Relaxed structures: Pbcn CaB2O4(001) on Immm CsS(101)

3 cells of CaB2O4(001) on 4 of CsS(101), with [110] along [11-1]; the film is strained by +2.7% and −1.8% in the plane and −1.4% along its normal. The learned potential PET-MAD placed the film on the substrate, for up to three pairs of terminations. DFT then relaxed up to 6 Å on each side of the interface, with the rest of the substrate held and the rest of the film rigid, and the same atoms of each slab alone.

The interface (72 B, 36 Ca, 40 Cs, 144 O and 40 S atoms), relaxed in r2SCAN+rVV10:
332
Lattice="12.6108 0 0 -4.0872 11.9301 0 0 0 53.76" pbc="T T F"
Cs -0.369 4.771 7.249
Cs 5.936 4.771 7.249
Cs -2.413 10.736 7.249
Cs 3.893 10.736 7.249
S 1.467 2.15 8.368
S 7.773 2.15 8.368
S 2.705 3.867 8.353
S 9.01 3.867 8.353
S -0.577 8.115 8.368
S 5.729 8.115 8.368
S 0.661 9.832 8.353
S 6.966 9.832 8.353
Cs 4.609 1.216 9.521
Cs 10.915 1.216 9.521
Cs 2.565 7.181 9.521
Cs 8.871 7.181 9.521
Cs 1.7 3.295 11.616
Cs 8.006 3.295 11.616
Cs -0.343 9.26 11.616
Cs 5.962 9.26 11.616
S 3.603 0.637 12.799
S 9.909 0.637 12.799
S 4.827 2.35 12.799
S 11.132 2.35 12.799
S 1.56 6.602 12.799
S 7.865 6.602 12.799
S 2.783 8.315 12.799
S 9.089 8.315 12.799
Cs -1.615 5.659 13.975
Cs 4.69 5.659 13.975
Cs -3.659 11.624 13.975
Cs 2.646 11.624 13.975
Cs 3.785 1.801 16.068
Cs 10.09 1.801 16.068
Cs 1.741 7.766 16.068
Cs 8.047 7.766 16.068
S 0.61 0.858 17.243
S 6.915 0.858 17.243
S 3.648 5.11 17.243
S 9.953 5.11 17.243
S -1.434 6.823 17.243
S 4.872 6.823 17.243
S 1.604 11.075 17.243
S 7.91 11.075 17.243
Cs 0.473 4.167 18.418
Cs 6.778 4.167 18.418
Cs -1.571 10.132 18.418
Cs 4.735 10.132 18.418
Cs 5.873 0.309 20.511
Cs 12.178 0.309 20.511
Cs 3.83 6.274 20.511
Cs 10.135 6.274 20.511
S -0.569 3.618 21.687
S 5.736 3.618 21.687
S 0.655 5.331 21.687
S 6.96 5.331 21.687
S -2.613 9.583 21.687
S 3.693 9.583 21.687
S -1.389 11.296 21.687
S 4.916 11.296 21.687
Cs 8.875 2.671 22.836
Cs 6.833 8.642 22.834
Cs 0.506 8.653 22.935
Cs 2.546 2.683 22.998
Cs -0.318 4.702 25.015
Cs 5.949 4.743 24.991
Cs -2.349 10.707 25.007
Cs 3.924 10.703 24.977
S 7.862 2.099 26.115
S 9.118 3.793 26.127
S 5.85 8.083 26.138
S 7.112 9.773 26.084
S -0.469 8.025 26.229
S 1.572 2.007 26.309
S 0.743 9.758 26.295
S 2.701 3.788 26.488
Cs 2.739 7.1 26.901
Cs 8.942 7.063 26.993
Cs 10.851 1.104 27.226
Cs 4.796 1.2 27.191
B 8.082 2.267 29.915
O 9.407 2.259 29.932
O 5.04 2.975 29.934
B 6.084 3.791 29.93
O 5.812 5.167 29.945
B 6.688 6.249 29.939
O 8.011 6.288 29.859
O 3.634 6.988 29.858
B 3.325 11.774 29.945
O 7.168 1.217 29.955
O 7.448 3.515 29.993
B 4.69 7.785 29.96
O 4.432 9.159 30.014
B 5.322 10.229 29.984
O 2.26 10.99 29.986
O 4.681 11.471 29.968
O 6.038 7.477 30.111
O 6.641 10.264 30.05
Ca 3.417 4.76 30.591
Ca 9.523 4.669 30.657
Ca 8.146 8.684 30.729
Ca 2.029 8.8 30.663
Ca 10.905 0.689 30.813
Ca 4.786 0.789 30.778
O -0.488 5.055 31.048
O -1.576 11.353 31.037
O 0.869 1.083 31.07
O 1.158 3.401 31.079
O -0.215 7.377 31.063
O -1.859 9.033 31.061
B 1.741 2.15 31.285
B -0.181 3.71 31.288
B 0.381 6.127 31.261
B -1.556 7.682 31.271
B -0.994 10.104 31.277
B -2.907 11.667 31.287
O 3.017 2.106 31.645
O 1.662 6.095 31.601
O 10.059 6.869 31.61
O 11.443 2.901 31.658
O 0.275 10.08 31.661
O 8.723 10.86 31.674
O 4.317 5.067 32.703
O 2.95 9.052 32.748
O 9.997 0.363 32.842
O 5.689 1.107 32.81
O 8.64 4.349 32.752
O 7.275 8.32 32.806
B 5.628 5.076 32.925
B 7.005 1.11 33.007
B 7.602 3.54 32.957
B 6.23 7.51 32.967
B 4.262 9.053 32.966
B 4.869 11.483 33.02
O 7.878 2.181 33.105
O 6.255 3.841 33.077
O 6.498 6.147 33.063
O 4.884 7.814 33.098
O 5.133 10.122 33.114
O 3.528 11.799 33.152
Ca 4.02 2.583 33.691
Ca 10.386 2.607 33.704
Ca 2.676 6.53 33.655
Ca 9.021 6.556 33.674
Ca 1.301 10.507 33.702
Ca 7.666 10.53 33.71
O 0.211 6.138 34.344
O -1.404 7.805 34.333
O 1.575 2.163 34.368
O -0.041 3.829 34.364
B -0.057 7.502 34.447
O -1.151 10.116 34.384
O -2.771 11.782 34.374
B 0.697 1.095 34.473
B 1.306 3.527 34.462
B -0.665 5.07 34.458
B -2.026 9.044 34.466
B -1.423 11.48 34.476
O 3.705 0.364 34.618
O 11.989 1.095 34.631
O 2.351 4.338 34.607
O 10.626 5.063 34.621
O 0.984 8.311 34.613
O 9.267 9.035 34.632
O 9.37 2.191 35.764
O 5.045 2.912 35.776
O 8.008 6.167 35.764
O 3.683 6.889 35.776
O 6.645 10.144 35.764
O 2.321 10.865 35.776
B 8.058 2.178 35.957
B 6.085 3.722 35.956
B 6.695 6.155 35.957
B 4.723 7.698 35.956
B 5.333 10.132 35.957
B 3.36 11.675 35.956
O 7.188 1.108 36.076
O 7.428 3.411 36.082
O 5.825 5.084 36.076
O 6.066 7.388 36.082
O 4.463 9.061 36.076
O 4.704 11.364 36.082
Ca 4.69 0.707 36.697
Ca 10.996 0.711 36.697
Ca 3.328 4.684 36.697
Ca 9.634 4.688 36.697
Ca 1.966 8.661 36.697
Ca 8.271 8.664 36.697
O 0.881 1.105 37.318
O 1.124 3.408 37.302
O -0.481 5.082 37.318
O -0.239 7.385 37.302
O -1.843 9.058 37.318
O -1.601 11.361 37.302
B 1.753 2.175 37.437
B -0.219 3.72 37.436
B 0.39 6.152 37.437
B -1.581 7.697 37.436
B -0.972 10.129 37.437
B -2.943 11.673 37.436
O 3.065 2.186 37.634
O 11.351 2.915 37.621
O 1.703 6.162 37.634
O 9.988 6.892 37.621
O 0.34 10.139 37.634
O 8.626 10.869 37.621
O 10.009 0.352 38.779
O 5.682 1.072 38.776
O 8.647 4.329 38.779
O 4.32 5.049 38.776
O 7.284 8.306 38.779
O 2.957 9.025 38.776
B 6.996 1.081 38.967
B 7.606 3.518 38.965
B 5.633 5.058 38.967
B 6.244 7.495 38.965
B 4.271 9.034 38.967
B 4.882 11.472 38.965
O 7.863 2.154 39.086
O 6.262 3.825 39.101
O 6.5 6.131 39.086
O 4.899 7.802 39.101
O 5.138 10.107 39.086
O 3.537 11.779 39.101
Ca 4.057 2.553 39.712
Ca 10.362 2.556 39.701
Ca 2.695 6.529 39.712
Ca 8.999 6.533 39.701
Ca 1.332 10.506 39.712
Ca 7.637 10.509 39.701
O 1.559 2.157 40.329
O -0.046 3.828 40.322
O 0.197 6.134 40.329
O -1.408 7.804 40.322
O -1.166 10.11 40.329
O -2.77 11.781 40.322
B 0.689 1.085 40.446
B 1.299 3.52 40.447
B -0.673 5.062 40.446
B -0.063 7.497 40.447
B -2.036 9.038 40.446
B -1.426 11.473 40.447
O 3.706 0.347 40.629
O 11.986 1.076 40.633
O 2.343 4.324 40.629
O 10.623 5.053 40.633
O 0.981 8.3 40.629
O 9.261 9.029 40.633
O 9.37 2.191 41.781
O 5.045 2.912 41.793
O 8.008 6.167 41.781
O 3.683 6.889 41.793
O 6.645 10.144 41.781
O 2.321 10.865 41.793
B 8.051 2.183 41.939
B 6.085 3.726 41.942
B 6.689 6.16 41.939
B 4.723 7.703 41.942
B 5.326 10.137 41.939
B 3.36 11.68 41.942
O 7.178 1.112 42.031
O 5.816 5.089 42.031
O 4.453 9.066 42.031
O 7.43 3.422 42.052
O 6.067 7.398 42.052
O 4.705 11.375 42.052
Ca 4.724 0.702 42.717
Ca 10.971 0.684 42.719
Ca 3.362 4.679 42.717
Ca 9.608 4.661 42.719
Ca 8.246 8.637 42.719
Ca 1.999 8.656 42.717
O 0.876 1.107 43.313
O 1.124 3.414 43.299
O -0.487 5.083 43.313
O -0.238 7.391 43.299
O -1.849 9.06 43.313
O -1.6 11.368 43.299
B 1.746 2.178 43.43
B -0.218 3.723 43.428
B 0.384 6.154 43.43
B -1.581 7.699 43.428
B -0.979 10.131 43.43
B -2.943 11.676 43.428
O 3.062 2.183 43.621
O 11.353 2.913 43.611
O 1.7 6.159 43.621
O 9.99 6.89 43.611
O 0.337 10.136 43.621
O 8.628 10.866 43.611
O 5.757 1.155 44.749
O 4.394 5.131 44.749
O 3.032 9.108 44.749
O 9.914 0.363 44.768
O 8.551 4.34 44.768
O 7.189 8.316 44.768
B 7.019 1.119 45.147
B 5.657 5.096 45.147
B 4.295 9.073 45.147
B 7.571 3.534 45.151
B 6.209 7.511 45.151
B 4.846 11.487 45.151
O 7.877 2.191 45.394
O 6.237 3.85 45.398
O 6.515 6.168 45.394
O 4.874 7.826 45.398
O 5.152 10.145 45.394
O 3.512 11.803 45.398
Ca 3.969 2.455 45.689
Ca 10.481 2.562 45.684
Ca 2.606 6.432 45.689
Ca 9.118 6.539 45.684
Ca 1.244 10.409 45.689
Ca 7.756 10.516 45.684
O 3.767 0.254 46.412
B 0.705 0.993 46.434
O 11.994 0.97 46.423
O 1.598 2.06 46.41
B 1.347 3.436 46.431
O -0.011 3.729 46.395
O 2.405 4.23 46.412
O 10.632 4.947 46.423
B -0.657 4.97 46.434
O 0.236 6.037 46.41
B -0.015 7.412 46.431
O -1.373 7.706 46.395
O 1.043 8.207 46.412
B -2.02 8.946 46.434
O 9.27 8.924 46.423
O -1.126 10.013 46.41
B -1.377 11.389 46.431
O -2.736 11.683 46.395

The strained slab of Pbcn CaB2O4(001) alone (72 B, 36 Ca and 144 O atoms), relaxed in r2SCAN+rVV10:
252
Lattice="12.6108 0 0 -4.0872 11.9301 0 0 0 30.24" pbc="T T F"
O 7.153 1.205 6.925
B 8.047 2.271 6.894
O 9.368 2.292 6.88
O 4.986 3.009 6.894
O 7.401 3.513 6.943
B 6.043 3.805 6.899
O 5.791 5.182 6.925
B 6.685 6.248 6.894
O 8.006 6.269 6.88
O 3.624 6.986 6.894
O 6.039 7.489 6.943
B 4.68 7.782 6.899
O 4.428 9.159 6.925
B 5.322 10.225 6.894
O 6.643 10.246 6.88
O 2.262 10.963 6.894
O 4.676 11.466 6.943
B 3.318 11.759 6.899
Ca 10.877 0.702 7.63
Ca 4.787 0.814 7.625
Ca 9.514 4.678 7.63
Ca 3.424 4.791 7.625
Ca 8.152 8.655 7.63
Ca 2.062 8.768 7.625
O 0.876 1.058 7.923
O 1.157 3.377 7.918
O -0.486 5.034 7.923
O -0.205 7.353 7.918
O -1.848 9.011 7.923
O -1.567 11.33 7.918
B 1.737 2.128 8.172
B -0.178 3.689 8.167
B 0.375 6.104 8.172
B -1.54 7.666 8.167
B -0.988 10.081 8.172
B -2.903 11.643 8.167
O 2.998 2.088 8.577
O 11.457 2.881 8.559
O 1.635 6.065 8.577
O 10.095 6.858 8.559
O 0.273 10.042 8.577
O 8.732 10.835 8.559
O 10.007 0.358 9.702
O 5.686 1.089 9.693
O 8.645 4.335 9.702
O 4.324 5.066 9.693
O 7.282 8.311 9.702
O 2.961 9.043 9.693
B 7.002 1.094 9.893
B 7.604 3.525 9.894
B 5.639 5.071 9.893
B 6.242 7.502 9.894
B 4.277 9.047 9.892
B 4.879 11.479 9.894
O 7.874 2.164 10.01
O 6.26 3.832 10.025
O 6.511 6.141 10.01
O 4.898 7.809 10.025
O 5.149 10.118 10.01
O 3.536 11.786 10.025
Ca 4.025 2.558 10.616
Ca 10.392 2.58 10.61
Ca 2.663 6.535 10.616
Ca 9.03 6.556 10.61
Ca 1.3 10.511 10.616
Ca 7.667 10.533 10.61
O 1.574 2.153 11.289
O -0.042 3.82 11.268
O 0.212 6.13 11.289
O -1.404 7.796 11.268
O -1.15 10.107 11.289
O -2.767 11.773 11.268
B 0.698 1.083 11.382
B 1.305 3.517 11.381
B -0.664 5.06 11.382
B -0.058 7.494 11.381
B -2.027 9.037 11.382
B -1.42 11.471 11.381
O 3.71 0.352 11.531
O 11.99 1.077 11.539
O 2.347 4.328 11.531
O 10.627 5.053 11.539
O 0.985 8.305 11.531
O 9.265 9.03 11.539
O 9.374 2.188 12.683
O 5.049 2.909 12.695
O 8.011 6.164 12.683
O 3.687 6.886 12.695
O 6.649 10.141 12.683
O 2.324 10.862 12.695
B 8.062 2.175 12.875
B 6.089 3.719 12.875
B 6.699 6.152 12.875
B 4.726 7.695 12.875
B 5.337 10.129 12.875
B 3.364 11.672 12.875
O 7.192 1.105 12.994
O 7.432 3.408 13
O 5.829 5.081 12.994
O 6.07 7.385 13
O 4.467 9.058 12.994
O 4.707 11.361 13
Ca 4.694 0.704 13.616
Ca 11 0.708 13.615
Ca 3.332 4.681 13.616
Ca 9.637 4.685 13.615
Ca 1.969 8.658 13.616
Ca 8.275 8.661 13.615
O 0.885 1.102 14.236
O 1.128 3.405 14.22
O -0.477 5.079 14.236
O -0.235 7.382 14.22
O -1.839 9.055 14.236
O -1.597 11.358 14.22
B 1.756 2.172 14.356
B -0.215 3.717 14.355
B 0.394 6.149 14.356
B -1.577 7.694 14.355
B -0.968 10.126 14.356
B -2.94 11.67 14.355
O 11.354 2.912 14.54
O 9.992 6.889 14.54
O 8.63 10.866 14.54
O 3.069 2.183 14.553
O 1.707 6.159 14.553
O 0.344 10.136 14.553
O 10.013 0.349 15.698
O 5.686 1.069 15.694
O 8.651 4.326 15.698
O 4.324 5.046 15.694
O 7.288 8.303 15.698
O 2.961 9.022 15.694
B 6.999 1.078 15.885
B 7.61 3.515 15.883
B 5.637 5.055 15.885
B 6.248 7.492 15.883
B 4.275 9.031 15.885
B 4.886 11.469 15.883
O 7.867 2.151 16.004
O 6.266 3.822 16.019
O 6.504 6.128 16.004
O 4.903 7.799 16.019
O 5.142 10.104 16.004
O 3.541 11.776 16.019
Ca 4.061 2.55 16.63
Ca 10.366 2.553 16.62
Ca 2.698 6.526 16.63
Ca 9.003 6.53 16.62
Ca 1.336 10.503 16.63
Ca 7.641 10.507 16.62
O 1.563 2.154 17.248
O -0.042 3.825 17.24
O 0.2 6.131 17.248
O -1.404 7.801 17.24
O -1.162 10.107 17.248
O -2.767 11.778 17.24
B 0.693 1.082 17.364
B 1.303 3.517 17.365
B -0.669 5.059 17.364
B -0.06 7.494 17.365
B -2.032 9.035 17.364
B -1.422 11.47 17.365
O 3.709 0.344 17.548
O 2.347 4.321 17.548
O 0.985 8.297 17.548
O 11.989 1.073 17.552
O 10.627 5.05 17.552
O 9.265 9.026 17.552
O 9.374 2.188 18.7
O 5.049 2.909 18.712
O 8.011 6.164 18.7
O 3.687 6.886 18.712
O 6.649 10.141 18.7
O 2.324 10.862 18.712
O 7.182 1.109 18.95
B 8.055 2.18 18.857
B 6.089 3.723 18.86
O 5.82 5.086 18.95
B 6.693 6.157 18.857
B 4.726 7.7 18.86
O 4.457 9.063 18.95
B 5.33 10.134 18.857
B 3.364 11.677 18.86
O 7.434 3.419 18.971
O 6.071 7.396 18.971
O 4.709 11.372 18.971
Ca 4.728 0.699 19.635
Ca 10.974 0.681 19.637
Ca 3.366 4.676 19.635
Ca 9.612 4.658 19.637
Ca 8.25 8.634 19.637
Ca 2.003 8.653 19.635
O 0.879 1.104 20.232
O 1.128 3.411 20.218
O -0.483 5.08 20.232
O -0.234 7.388 20.218
O -1.845 9.057 20.232
O -1.597 11.365 20.218
B 1.75 2.175 20.348
B -0.215 3.72 20.346
B 0.387 6.151 20.348
B -1.577 7.696 20.346
B -0.975 10.128 20.348
B -2.939 11.673 20.346
O 3.066 2.18 20.539
O 11.356 2.91 20.53
O 1.704 6.156 20.539
O 9.994 6.887 20.53
O 0.341 10.133 20.539
O 8.632 10.863 20.53
O 9.917 0.36 21.687
O 5.76 1.152 21.667
O 8.555 4.337 21.687
O 4.398 5.128 21.667
O 7.192 8.313 21.687
O 3.036 9.105 21.667
B 7.023 1.116 22.066
B 7.575 3.531 22.07
B 5.661 5.093 22.066
B 6.213 7.508 22.07
B 4.298 9.07 22.066
B 4.85 11.484 22.07
O 7.881 2.188 22.313
O 6.24 3.847 22.316
O 6.518 6.165 22.313
O 4.878 7.823 22.316
O 5.156 10.142 22.313
O 3.516 11.8 22.316
Ca 3.973 2.452 22.608
Ca 10.485 2.559 22.603
Ca 2.61 6.429 22.608
Ca 9.122 6.536 22.603
Ca 1.248 10.405 22.608
Ca 7.76 10.513 22.603
O 3.771 0.251 23.331
O 11.998 0.967 23.342
O 1.602 2.057 23.328
B 1.351 3.433 23.35
O -0.007 3.726 23.314
O 2.409 4.227 23.331
O 10.636 4.944 23.342
O 0.24 6.034 23.328
B -0.011 7.409 23.35
O -1.369 7.703 23.314
O 1.046 8.204 23.331
O 9.273 8.921 23.342
O -1.123 10.01 23.328
B -1.374 11.386 23.35
O -2.732 11.68 23.314
B 0.709 0.99 23.353
B -0.653 4.967 23.353
B -2.016 8.943 23.353
